Relaxed structures: AgAl with Pt on 2 of 10 Ag sites and Zn on 2 of 10 Al sites

The cell and atoms relaxed within their starting symmetry. The learned potential PET-MAD chose the sites of any additives.

The crystal (Ag8Al8Pt2Zn2), relaxed in r2SCAN:
20
Lattice="5.0526 -0.0016 0.0001 2.5237 7.248 0.0154 1.6835 2.9173 8.8387" pbc="T T T"
Al 0.858 1.467 1.133
Al 3.397 2.881 1.114
Al 5.873 4.36 1.109
Al 3.343 5.842 1.082
Al 5.886 7.235 1.115
Pt 5.057 2.92 2.988
Ag 2.528 4.357 3.249
Ag 2.521 1.429 3.295
Ag 5.034 5.823 3.298
Ag 7.607 7.253 3.306
Ag 1.647 2.91 5.551
Ag 4.224 4.332 5.569
Ag 6.734 5.793 5.612
Ag 6.736 8.74 5.553
Pt 4.212 7.241 5.86
Al 3.395 5.794 7.726
Al 5.86 7.297 7.723
Al 8.385 8.705 7.697
Zn 3.364 2.934 7.757
Zn 5.937 4.324 7.807
